Relaxed structures: I4/mmm Sr3Ti2O7(001) on P63/mmc MoS2(0001)

3 cells of Sr3Ti2O7(001) on 5 of MoS2(0001), with [1-10] along [1-100]; the film is strained by −0.2% and −4.0% in the plane and +1.7% along its normal. The learned potential PET-MAD placed the film on the substrate, for up to three pairs of terminations. DFT then relaxed up to 6 Å on each side of the interface, with the rest of the substrate held and the rest of the film rigid, and the same atoms of each slab alone.

The interface (20 Mo, 42 O, 40 S, 18 Sr and 12 Ti atoms), relaxed in r2SCAN+rVV10:
132
Lattice="0 5.4989 0 -7.9369 -2.7494 0 0 0 56" pbc="T T F"
S -6.351 -1.832 6.631
S -4.763 0.918 6.631
S -1.589 0.918 6.631
S -3.176 3.667 6.631
S -0.001 3.667 6.631
Mo -4.764 -0.916 8.187
Mo -6.352 1.833 8.187
Mo -3.177 1.833 8.187
Mo -0.002 1.833 8.187
Mo -1.59 4.583 8.187
S -6.352 -1.831 9.742
S -4.764 0.918 9.742
S -1.589 0.918 9.742
S -3.177 3.668 9.742
S -0.002 3.668 9.742
S -4.762 -0.916 12.792
S -6.349 1.833 12.792
S -3.175 1.833 12.792
S 0 1.833 12.792
S -1.587 4.582 12.792
Mo -6.349 -1.833 14.348
Mo -4.762 0.916 14.348
Mo -1.587 0.916 14.348
Mo -3.175 3.666 14.348
Mo 0 3.666 14.348
S -4.762 -0.916 15.903
S -6.349 1.833 15.903
S -3.175 1.833 15.903
S 0 1.833 15.903
S -1.587 4.582 15.903
S -6.349 -1.833 18.993
S -4.762 0.916 18.993
S -1.587 0.916 18.993
S -3.175 3.666 18.993
S 0 3.666 18.993
Mo -4.762 -0.916 20.549
Mo -6.349 1.833 20.549
Mo -3.175 1.833 20.549
Mo 0 1.833 20.549
Mo -1.587 4.582 20.549
S -6.349 -1.833 22.104
S -4.762 0.916 22.104
S -1.587 0.916 22.104
S -3.175 3.666 22.104
S 0 3.666 22.104
S -7.933 -0.931 25.167
S -4.758 -0.931 25.165
S -6.341 1.82 25.164
S -3.169 1.822 25.166
S -1.587 4.575 25.168
Mo -6.343 -1.848 26.721
Mo -7.931 0.906 26.722
Mo -4.754 0.901 26.72
Mo -1.587 0.91 26.722
Mo -3.174 3.653 26.723
S -7.929 -0.932 28.28
S -4.763 -0.929 28.277
S -6.332 1.821 28.281
S -3.177 1.821 28.282
S -1.587 4.572 28.279
O -7.103 -2.329 31.14
O -4.455 0.444 31.141
O -1.811 3.144 31.137
Sr -7.103 0.424 31.297
Sr -1.811 0.438 31.297
Sr -4.455 3.162 31.3
Ti -7.103 -2.327 33.084
O -5.778 -0.954 33.111
O -3.132 -0.954 33.105
Ti -4.457 0.423 33.084
O -5.779 1.796 33.123
O -3.133 1.796 33.13
O -0.487 1.796 33.124
Ti -1.811 3.172 33.086
O -0.488 4.545 33.11
O -7.102 -2.329 35.102
Sr -7.101 0.422 35.111
O -4.456 0.415 35.103
Sr -1.81 0.423 35.111
Sr -4.457 3.172 35.111
O -1.81 3.176 35.102
Ti -7.101 -2.328 37.101
O -5.779 -0.955 37.078
O -3.135 -0.955 37.077
Ti -4.456 0.422 37.101
O -5.78 1.795 37.077
O -3.133 1.795 37.078
O -0.489 1.795 37.077
Ti -1.81 3.171 37.101
O -0.487 4.544 37.078
Sr -7.102 0.422 38.924
Sr -1.811 0.422 38.924
Sr -4.456 3.172 38.924
O -7.102 -2.329 39.092
O -4.456 0.421 39.092
O -1.811 3.17 39.092
O -7.102 0.418 41.424
O -1.811 0.418 41.424
O -4.456 3.168 41.424
Sr -7.102 -2.326 41.59
Sr -4.456 0.423 41.59
Sr -1.81 3.173 41.59
O -5.78 -0.956 43.437
O -3.133 -0.955 43.44
Ti -7.101 0.421 43.414
Ti -1.81 0.421 43.414
O -5.779 1.794 43.44
O -3.135 1.794 43.437
O -0.487 1.794 43.44
Ti -4.456 3.171 43.414
O -0.489 4.543 43.437
Sr -7.099 -2.325 45.394
O -7.102 0.418 45.406
Sr -4.454 0.425 45.394
O -1.811 0.418 45.406
O -4.456 3.167 45.406
Sr -1.808 3.174 45.394
O -5.78 -0.957 47.397
O -3.133 -0.957 47.397
Ti -7.1 0.422 47.432
Ti -1.809 0.422 47.432
O -5.778 1.793 47.397
O -3.135 1.792 47.397
O -0.487 1.793 47.397
Ti -4.455 3.172 47.432
O -0.489 4.541 47.397
Sr -7.099 -2.324 49.202
Sr -4.454 0.425 49.202
Sr -1.808 3.175 49.202
O -7.102 0.417 49.373
O -1.811 0.417 49.373
O -4.456 3.166 49.373

The strained slab of I4/mmm Sr3Ti2O7(001) alone (42 O, 18 Sr and 12 Ti atoms), relaxed in r2SCAN+rVV10:
72
Lattice="0 5.4989 0 -7.9369 -2.7494 0 0 0 32" pbc="T T F"
O -7.102 -2.335 6.886
O -4.456 0.414 6.886
O -1.81 3.164 6.886
Sr -7.102 0.421 7.059
Sr -1.81 0.421 7.059
Sr -4.456 3.171 7.059
Ti -7.102 -2.33 8.827
Ti -4.457 0.419 8.827
Ti -1.811 3.168 8.827
O -5.778 -0.96 8.862
O -3.134 -0.959 8.863
O -5.779 1.791 8.863
O -3.132 1.79 8.862
O -0.488 1.791 8.863
O -0.487 4.539 8.862
O -7.102 -2.334 10.85
O -4.457 0.416 10.85
O -1.811 3.165 10.85
Sr -7.102 0.421 10.86
Sr -1.81 0.421 10.86
Sr -4.456 3.17 10.86
Ti -7.102 -2.331 12.842
O -5.779 -0.958 12.818
O -3.136 -0.958 12.818
Ti -4.457 0.419 12.842
O -5.781 1.791 12.818
O -3.134 1.791 12.818
O -0.49 1.791 12.818
Ti -1.811 3.168 12.842
O -0.488 4.541 12.818
Sr -7.103 0.419 14.665
Sr -1.812 0.419 14.665
Sr -4.457 3.168 14.665
O -7.103 -2.332 14.833
O -4.457 0.418 14.833
O -1.812 3.167 14.833
O -7.103 0.415 17.165
O -1.812 0.415 17.165
O -4.457 3.164 17.165
Sr -7.103 -2.329 17.331
Sr -4.457 0.42 17.331
Sr -1.811 3.169 17.331
O -5.782 -0.959 19.178
O -3.134 -0.958 19.181
Ti -7.102 0.418 19.154
Ti -1.811 0.418 19.154
O -5.779 1.791 19.181
O -3.136 1.791 19.178
O -0.488 1.791 19.181
Ti -4.457 3.168 19.154
O -0.49 4.54 19.178
Sr -7.1 -2.328 21.135
O -7.103 0.415 21.147
Sr -4.455 0.421 21.135
O -1.812 0.415 21.147
O -4.457 3.164 21.147
Sr -1.809 3.171 21.135
O -5.781 -0.961 23.138
O -3.134 -0.96 23.138
O -5.779 1.789 23.138
O -3.136 1.789 23.138
O -0.488 1.789 23.138
O -0.49 4.538 23.138
Ti -7.101 0.419 23.173
Ti -1.81 0.419 23.173
Ti -4.455 3.169 23.173
Sr -7.1 -2.327 24.943
Sr -4.455 0.422 24.943
Sr -1.809 3.172 24.943
O -7.103 0.413 25.114
O -1.812 0.413 25.114
O -4.457 3.163 25.114
